Relaxed point defects in TiGeTe6 (C2/m)

Each is one defect in a periodic cell, named by the atoms that it adds and removes. Nearby atoms may have rearranged, and its site needn't be the most stable one. Unless it was free, the lattice is the bulk crystal's, which may come from another functional.

One Te vacancy (Ge10Te59Ti10), relaxed in r2SCAN+rVV10:
79
Lattice="-7.1444 9.7897 0.0392 -7.1444 -9.7897 0.0392 -4.4565 0 17.0584" pbc="T T T"
Te -4.979 -3.915 0.366
Te -12.155 -1.916 0.376
Te -4.995 -0.008 0.363
Te -12.168 1.925 0.378
Te -4.953 3.911 0.361
Te -6.386 -5.863 2.027
Te -6.384 -1.946 1.996
Te -13.562 -0.005 2.044
Te -6.364 1.943 1.994
Te -6.37 5.854 2.019
Te -10.545 -5.881 3.119
Te -10.567 -1.942 3.092
Te -3.386 0 3.089
Te -10.569 1.935 3.087
Te -10.541 5.874 3.116
Te -7.063 -7.82 4.37
Te -7.047 -3.923 4.362
Te -7.039 0.004 4.37
Te -7.045 3.927 4.354
Te -7.06 7.825 4.364
Ti -12.053 -3.911 4.483
Ti -4.911 -1.957 4.451
Ti -12.087 -0.002 4.468
Ti -4.911 1.952 4.455
Ti -12.053 3.906 4.482
Te -10.506 -1.95 5.928
Te -3.346 0 5.915
Te -10.499 1.949 5.924
Te -10.506 -5.872 5.961
Te -10.501 5.874 5.955
Ge -12.934 -3.926 6.977
Ge -5.786 -1.959 6.966
Ge -12.954 -0.001 6.965
Ge -5.788 1.958 6.969
Ge -12.929 3.924 6.98
Te -7.411 -3.92 7.93
Te -14.572 -1.963 7.942
Te -14.568 1.964 7.944
Te -7.416 3.922 7.931
Te -7.407 -0.001 7.956
Te -11.329 -3.916 9.205
Te -4.183 -1.962 9.18
Te -11.33 0.002 9.163
Te -4.18 1.962 9.18
Te -11.328 3.92 9.213
Ge -12.956 -1.964 10.144
Ge -5.809 -3.926 10.161
Ge -5.798 0.003 10.177
Ge -12.956 1.968 10.15
Ge -5.807 3.932 10.157
Te -15.418 0.002 11.134
Te -8.245 -5.873 11.182
Te -8.243 -1.953 11.233
Te -8.245 1.956 11.229
Te -8.241 5.873 11.171
Ti -13.819 -1.936 12.643
Ti -6.694 -3.943 12.663
Te -11.688 -0.001 12.675
Ti -6.678 0.003 12.701
Ti -13.816 1.941 12.654
Ti -6.693 3.951 12.658
Te -11.711 -7.802 12.826
Te -11.714 -3.894 12.773
Te -11.717 3.891 12.763
Te -11.707 7.802 12.82
Te -15.451 0.002 13.872
Te -8.158 -5.933 14.044
Te -8.161 5.939 14.035
Te -8.179 -1.979 14.076
Te -8.184 1.984 14.068
Te -12.345 -5.761 15.128
Te -12.43 -1.643 15.129
Te -5.213 -0.001 15.139
Te -12.327 5.754 15.118
Te -12.437 1.628 15.153
Te -13.764 -3.716 16.74
Te -13.748 3.713 16.738
Te -6.536 -2.023 16.754
Te -6.542 2.019 16.761

One Te vacancy (Ge10Te59Ti10, charge -1, atomic moments summing to 0.6 μB), relaxed in r2SCAN+rVV10:
79
Lattice="-7.1444 9.7897 0.0392 -7.1444 -9.7897 0.0392 -4.4565 0 17.0584" pbc="T T T"
Te -5.025 -3.91 0.355
Te -12.126 -1.92 0.367
Te -4.936 -0.011 0.358
Te -12.164 1.933 0.372
Te -4.96 3.911 0.36
Te -6.4 -5.876 2.019
Te -6.388 -1.937 1.99
Te -13.551 -0.02 2.029
Te -6.353 1.927 1.971
Te -6.37 5.855 2.009
Te -10.548 -5.883 3.114
Te -10.567 -1.944 3.089
Te -3.411 -0.007 3.077
Te -10.574 1.941 3.08
Te -10.572 5.878 3.095
Te -7.063 -3.917 4.339
Te -7.051 3.932 4.33
Te -7.068 -7.83 4.366
Ti -4.932 -1.953 4.445
Te -7.058 0.012 4.368
Ti -4.923 1.951 4.445
Te -7.061 7.83 4.364
Ti -12.058 -3.91 4.482
Ti -12.089 -0.001 4.471
Ti -12.068 3.908 4.476
Te -10.51 -1.949 5.933
Te -3.375 0.001 5.924
Te -10.507 1.957 5.921
Te -10.514 5.879 5.937
Te -10.515 -5.872 5.957
Ge -12.939 -3.924 6.983
Ge -5.804 -1.957 6.961
Ge -12.943 0 6.983
Ge -5.801 1.962 6.961
Ge -12.943 3.927 6.979
Te -7.432 -3.92 7.918
Te -7.424 0.005 7.941
Te -7.434 3.925 7.917
Te -14.561 -1.957 7.968
Te -14.56 1.961 7.967
Te -11.326 -3.918 9.203
Te -4.192 -1.958 9.168
Te -11.317 0.005 9.18
Te -4.189 1.959 9.171
Te -11.336 3.925 9.207
Ge -5.819 -3.924 10.144
Ge -5.815 3.935 10.143
Ge -12.932 -1.959 10.175
Ge -5.816 0.004 10.159
Ge -12.939 1.967 10.179
Te -8.231 -5.886 11.183
Te -8.259 -1.955 11.215
Te -15.387 -0.011 11.196
Te -8.254 1.961 11.209
Te -8.229 5.89 11.195
Ti -6.682 -3.934 12.641
Ti -6.681 3.947 12.64
Te -11.688 -3.951 12.746
Ti -13.767 -1.943 12.686
Te -11.677 0.004 12.744
Ti -6.68 0.001 12.677
Ti -13.768 1.956 12.703
Te -11.695 3.942 12.739
Te -11.712 -7.827 12.785
Te -11.702 7.831 12.788
Te -15.358 0.027 13.95
Te -8.163 -5.905 14.031
Te -8.177 1.986 14.049
Te -8.172 -1.982 14.059
Te -8.135 5.933 14.054
Te -12.338 -5.792 15.091
Te -5.228 -0.011 15.122
Te -12.314 5.74 15.075
Te -12.409 -1.689 15.197
Te -12.517 1.634 15.317
Te -6.548 -2.022 16.745
Te -13.704 -3.774 16.755
Te -6.568 2.002 16.76
Te -13.758 3.783 16.754

One Te vacancy (Ge10Te59Ti10), relaxed in HSE06:
79
Lattice="-7.1444 9.7897 0.0392 -7.1444 -9.7897 0.0392 -4.4565 0 17.0584" pbc="T T T"
Te -4.981 -3.913 0.427
Te -12.164 -1.953 0.447
Te -4.995 -0.006 0.42
Te -12.18 1.956 0.45
Te -4.957 3.908 0.429
Te -6.327 -1.953 2.033
Te -6.319 1.943 2.03
Te -6.34 -5.859 2.063
Te -13.509 -0.009 2.062
Te -6.326 5.846 2.057
Te -10.581 1.95 3.147
Te -10.551 -5.884 3.178
Te -10.576 -1.958 3.152
Te -3.404 -0.008 3.151
Te -10.558 5.871 3.172
Te -7.022 -7.823 4.38
Te -7.02 -3.933 4.377
Te -7.01 0.001 4.387
Te -7.019 3.934 4.369
Te -7.02 7.823 4.377
Ti -12.053 -3.915 4.514
Ti -4.92 -1.965 4.48
Ti -12.08 -0.004 4.492
Ti -4.919 1.956 4.479
Ti -12.055 3.906 4.514
Te -3.38 -0.002 5.93
Te -10.524 1.945 5.946
Te -10.53 -5.878 5.975
Te -10.53 -1.949 5.952
Te -10.525 5.874 5.967
Ge -12.931 -3.923 6.988
Ge -5.79 -1.964 6.972
Ge -12.948 0.001 6.972
Ge -5.79 1.958 6.972
Ge -12.925 3.918 6.993
Te -7.388 -3.925 7.93
Te -14.546 -1.957 7.94
Te -14.546 1.961 7.942
Te -7.389 3.922 7.932
Te -7.384 -0.001 7.954
Te -11.347 -3.916 9.208
Te -4.209 -1.959 9.181
Te -11.354 0.001 9.169
Te -4.209 1.961 9.18
Te -11.348 3.921 9.219
Ge -12.957 -1.967 10.136
Ge -12.958 1.971 10.14
Ge -5.81 -3.928 10.154
Ge -5.8 0.003 10.169
Ge -5.807 3.938 10.152
Te -15.392 0.002 11.121
Te -8.224 -5.878 11.166
Te -8.212 -1.954 11.216
Te -8.211 1.959 11.212
Te -8.221 5.879 11.157
Ti -6.692 -3.954 12.634
Ti -13.822 -1.935 12.612
Ti -13.818 1.943 12.622
Ti -6.691 3.963 12.631
Te -11.727 0 12.656
Ti -6.675 0.004 12.67
Te -11.753 -7.796 12.803
Te -11.739 -3.888 12.762
Te -11.739 3.893 12.755
Te -11.748 7.798 12.8
Te -15.435 0.003 13.821
Te -8.15 -5.942 13.996
Te -8.157 -1.982 14.017
Te -8.163 1.99 14.009
Te -8.152 5.951 13.988
Te -12.398 -5.769 15.096
Te -12.469 -1.637 15.07
Te -5.253 0.004 15.115
Te -12.468 1.637 15.091
Te -12.385 5.77 15.088
Te -13.759 -3.718 16.665
Te -6.539 -2.015 16.697
Te -6.547 2.014 16.702
Te -13.748 3.72 16.667

One Te vacancy (Ge10Te59Ti10, charge -2), relaxed in HSE06:
79
Lattice="-7.1444 9.7897 0.0392 -7.1444 -9.7897 0.0392 -4.4565 0 17.0584" pbc="T T T"
Te -5.029 -3.856 0.443
Te -12.096 -1.939 0.422
Te -4.994 -0.006 0.438
Te -12.181 2.023 0.435
Te -4.942 3.907 0.414
Te -6.373 -5.869 2.039
Te -6.408 -1.957 2.038
Te -13.477 -0.019 2.035
Te -6.343 1.948 2.024
Te -6.306 5.852 2.004
Te -10.559 -5.879 3.147
Te -10.561 -1.942 3.143
Te -3.46 0.006 3.102
Te -10.592 1.988 3.134
Te -10.611 5.911 3.141
Te -7.027 3.975 4.323
Te -7.015 7.856 4.333
Te -7.027 -7.813 4.361
Te -7.05 -3.89 4.404
Te -7.048 0.064 4.403
Ti -12.057 -3.905 4.486
Ti -4.964 -1.931 4.47
Ti -12.075 0.016 4.483
Ti -4.934 1.97 4.465
Ti -12.086 3.942 4.506
Te -10.537 -5.86 5.949
Te -10.542 -1.938 5.946
Te -3.406 0.016 5.918
Te -10.538 1.973 5.93
Te -10.546 5.901 5.947
Ge -12.945 -3.928 6.965
Ge -5.794 -1.946 6.977
Ge -12.951 0.007 6.967
Ge -5.802 1.959 6.962
Ge -12.933 3.929 7.006
Te -14.541 -1.952 7.929
Te -7.393 0.011 7.95
Te -7.415 3.924 7.896
Te -7.375 -3.911 7.961
Te -14.533 1.967 7.969
Te -11.347 -0.012 9.139
Te -11.35 -3.951 9.16
Te -4.2 -1.951 9.17
Te -4.223 1.955 9.167
Te -11.346 3.899 9.214
Ge -12.93 -1.965 10.119
Ge -5.838 3.929 10.127
Ge -5.78 -3.93 10.168
Ge -5.811 -0.001 10.166
Ge -12.956 1.946 10.189
Te -15.319 -0.051 11.117
Te -8.127 -5.932 11.162
Te -8.193 -1.982 11.222
Te -8.22 1.939 11.199
Te -8.204 5.883 11.151
Ti -6.644 -3.955 12.644
Ti -13.76 -1.923 12.589
Te -11.646 -0.053 12.599
Ti -6.69 3.952 12.609
Te -11.709 -4.001 12.669
Ti -6.66 -0.008 12.662
Ti -13.738 1.879 12.728
Te -11.739 -7.818 12.759
Te -11.706 7.833 12.774
Te -11.711 3.871 12.853
Te -15.3 0.06 13.942
Te -8.133 -5.935 14.001
Te -8.132 1.983 14.022
Te -8.085 5.987 14.002
Te -8.093 -2.003 14.053
Te -12.372 -5.7 15.041
Te -12.258 -1.559 14.964
Te -5.223 -0.009 15.088
Te -12.336 5.667 15.073
Te -13.133 1.14 15.794
Te -13.686 -3.719 16.646
Te -6.522 -1.989 16.688
Te -6.575 2 16.67
Te -13.894 3.904 16.698

One Te vacancy (Ge10Te59Ti10, charge +2), relaxed in HSE06:
79
Lattice="-7.1444 9.7897 0.0392 -7.1444 -9.7897 0.0392 -4.4565 0 17.0584" pbc="T T T"
Te -4.989 -3.917 0.402
Te -12.132 -1.936 0.44
Te -5.07 -0.003 0.393
Te -12.145 1.94 0.438
Te -4.965 3.914 0.403
Te -6.301 -5.886 2.065
Te -6.308 -1.963 2.059
Te -13.472 -0.004 2.052
Te -6.304 1.965 2.057
Te -6.289 5.878 2.057
Te -10.525 -5.869 3.2
Te -10.529 -1.947 3.181
Te -3.366 -0.002 3.19
Te -10.538 1.943 3.175
Te -10.535 5.87 3.193
Te -6.997 -7.811 4.366
Te -6.981 -3.937 4.416
Te -6.981 0.008 4.386
Te -6.978 3.942 4.41
Te -6.996 7.814 4.364
Ti -12.028 -3.903 4.523
Ti -4.895 -1.968 4.495
Ti -12.062 -0.003 4.493
Ti -4.892 1.968 4.494
Ti -12.029 3.901 4.522
Te -3.346 0.002 5.938
Te -10.5 -5.862 5.981
Te -10.511 -1.941 5.962
Te -10.508 1.94 5.956
Te -10.495 5.865 5.973
Ge -12.939 -3.91 6.989
Ge -5.771 -1.967 6.975
Ge -12.955 -0.003 6.956
Ge -5.77 1.96 6.974
Ge -12.937 3.903 6.989
Te -7.377 -3.921 7.94
Te -14.575 -1.953 7.91
Te -7.367 -0.001 7.944
Te -14.573 1.952 7.913
Te -7.379 3.917 7.94
Te -11.361 -3.885 9.239
Te -4.188 -1.976 9.191
Te -11.395 -0.003 9.175
Te -4.19 1.97 9.19
Te -11.362 3.882 9.24
Ge -13.017 -1.944 10.121
Ge -5.781 -0.002 10.148
Ge -13.015 1.941 10.124
Ge -5.803 3.925 10.15
Ge -5.802 -3.925 10.15
Te -8.248 -5.849 11.167
Te -8.196 -1.955 11.178
Te -15.486 -0.001 11.215
Te -8.201 1.95 11.179
Te -8.249 5.844 11.16
Ti -6.688 -3.917 12.647
Ti -13.905 -1.927 12.598
Te -11.792 -0.003 12.617
Ti -6.665 0 12.639
Ti -13.901 1.927 12.604
Ti -6.69 3.92 12.643
Te -11.729 -7.807 12.8
Te -11.772 -3.811 12.799
Te -11.77 3.811 12.803
Te -11.726 7.803 12.801
Te -8.213 -1.944 13.94
Te -15.454 0.001 13.922
Te -8.217 1.952 13.937
Te -8.195 -5.87 13.969
Te -8.195 5.872 13.966
Te -12.365 -2.049 14.946
Te -12.364 2.059 14.956
Te -5.265 0.005 15.093
Te -12.431 -5.968 15.16
Te -12.427 5.977 15.164
Te -13.736 -3.856 16.665
Te -6.622 -1.932 16.71
Te -6.604 1.939 16.716
Te -13.727 3.858 16.67

One Te vacancy (Ge10Te59Ti10, charge -1, atomic moments summing to 0.6 μB), relaxed in HSE06:
79
Lattice="-7.1444 9.7897 0.0392 -7.1444 -9.7897 0.0392 -4.4565 0 17.0584" pbc="T T T"
Te -5.011 -3.916 0.423
Te -12.14 -1.956 0.446
Te -4.954 -0.012 0.427
Te -12.173 1.958 0.445
Te -4.966 3.906 0.424
Te -6.342 -1.953 2.026
Te -6.318 1.935 2.009
Te -6.331 5.842 2.05
Te -6.358 -5.873 2.052
Te -13.498 -0.019 2.052
Te -3.426 -0.009 3.129
Te -10.587 1.954 3.143
Te -10.562 -5.887 3.166
Te -10.578 -1.96 3.15
Te -10.578 5.875 3.158
Te -7.028 3.939 4.342
Te -7.028 -7.83 4.379
Te -7.038 -3.927 4.351
Te -7.029 0.007 4.375
Te -7.02 7.829 4.374
Ti -12.06 -3.915 4.51
Ti -4.936 -1.959 4.469
Ti -12.081 -0.002 4.496
Ti -4.932 1.953 4.466
Ti -12.072 3.908 4.507
Te -3.4 0.001 5.93
Te -10.531 1.954 5.943
Te -10.54 -5.879 5.966
Te -10.534 -1.95 5.953
Te -10.539 5.878 5.954
Ge -12.935 -3.921 6.991
Ge -5.806 -1.958 6.962
Ge -12.935 0.001 6.992
Ge -5.804 1.959 6.962
Ge -12.936 3.923 6.992
Te -7.405 -3.922 7.915
Te -7.402 0.002 7.937
Te -7.404 3.927 7.915
Te -14.532 -1.953 7.968
Te -14.53 1.961 7.97
Te -11.348 -3.92 9.202
Te -4.22 -1.955 9.163
Te -11.34 0.004 9.186
Te -4.22 1.961 9.165
Te -11.354 3.927 9.21
Ge -5.821 -3.923 10.139
Ge -5.818 3.937 10.139
Ge -12.931 -1.96 10.172
Ge -5.819 0.004 10.152
Ge -12.934 1.969 10.179
Te -8.204 -5.896 11.172
Te -8.23 -1.952 11.202
Te -15.355 -0.001 11.172
Te -8.229 1.959 11.196
Te -8.206 5.896 11.177
Ti -6.683 -3.937 12.613
Ti -6.678 0.002 12.65
Ti -6.685 3.949 12.614
Te -11.718 -3.961 12.728
Ti -13.768 -1.944 12.661
Te -11.713 -0.001 12.741
Ti -13.757 1.959 12.68
Te -11.717 3.966 12.728
Te -11.748 -7.823 12.762
Te -11.739 7.83 12.761
Te -15.363 0.022 13.879
Te -8.147 -5.918 13.983
Te -8.149 -1.981 14.009
Te -8.157 1.984 13.998
Te -8.122 5.937 14.002
Te -12.354 5.755 15.035
Te -12.372 -5.786 15.052
Te -5.263 -0.01 15.094
Te -12.482 -1.678 15.169
Te -12.559 1.658 15.266
Te -13.717 -3.8 16.685
Te -6.555 -2.007 16.681
Te -6.558 1.997 16.687
Te -13.747 3.81 16.684

One Te vacancy (Ge10Te59Ti10, charge +1, atomic moments summing to 0.6 μB), relaxed in HSE06:
79
Lattice="-7.1444 9.7897 0.0392 -7.1444 -9.7897 0.0392 -4.4565 0 17.0584" pbc="T T T"
Te -4.978 -3.911 0.421
Te -12.125 -1.949 0.433
Te -5.025 -0.007 0.407
Te -12.138 1.957 0.444
Te -4.961 3.899 0.416
Te -6.316 -1.948 2.048
Te -13.464 -0.011 2.044
Te -6.291 5.867 2.049
Te -6.306 -5.876 2.065
Te -6.304 1.958 2.056
Te -10.536 -5.886 3.199
Te -10.539 -1.956 3.175
Te -3.392 -0.003 3.182
Te -10.546 1.946 3.168
Te -10.545 5.87 3.182
Te -6.996 -7.819 4.369
Te -6.992 -3.948 4.416
Te -6.997 -0.002 4.393
Te -6.999 3.937 4.376
Te -6.999 7.817 4.359
Ti -12.036 -3.912 4.519
Ti -4.909 -1.974 4.494
Ti -12.062 -0.005 4.492
Ti -4.911 1.959 4.498
Ti -12.031 3.901 4.523
Te -3.37 -0.002 5.945
Te -10.516 -5.874 5.985
Te -10.52 -1.951 5.962
Te -10.51 1.936 5.958
Te -10.506 5.868 5.976
Ge -12.936 -3.928 6.989
Ge -5.779 -1.967 6.978
Ge -12.951 -0.013 6.961
Ge -5.79 1.96 6.979
Ge -12.932 3.899 6.99
Te -7.379 -3.929 7.942
Te -14.562 -1.963 7.923
Te -7.381 -0.006 7.95
Te -14.566 1.944 7.916
Te -7.398 3.917 7.927
Te -11.362 -3.909 9.223
Te -4.198 -1.985 9.193
Te -11.379 -0.013 9.173
Te -4.201 1.954 9.186
Te -11.356 3.878 9.236
Ge -12.992 -1.968 10.136
Ge -13 1.931 10.123
Ge -5.813 3.929 10.146
Ge -5.802 -3.934 10.154
Ge -5.792 -0.004 10.154
Te -8.241 -5.863 11.165
Te -8.206 -1.97 11.189
Te -15.455 -0.021 11.174
Te -8.214 1.942 11.186
Te -8.241 5.846 11.165
Ti -6.688 -3.932 12.648
Ti -13.853 -1.952 12.624
Ti -6.668 -0.001 12.64
Ti -13.895 1.917 12.592
Ti -6.683 3.937 12.627
Te -11.765 -3.904 12.741
Te -11.774 -0.015 12.652
Te -11.736 -7.824 12.784
Te -11.759 3.798 12.802
Te -11.735 7.791 12.797
Te -15.438 -0.017 13.883
Te -8.18 -5.894 13.974
Te -8.207 -1.958 13.951
Te -8.182 1.963 13.961
Te -8.175 5.898 13.976
Te -12.368 2.005 14.942
Te -12.403 -5.822 15.112
Te -12.5 -1.765 15.099
Te -5.262 0.055 15.081
Te -12.424 5.971 15.16
Te -13.738 -3.79 16.668
Te -6.583 -1.928 16.718
Te -6.563 2 16.701
Te -13.727 3.84 16.663
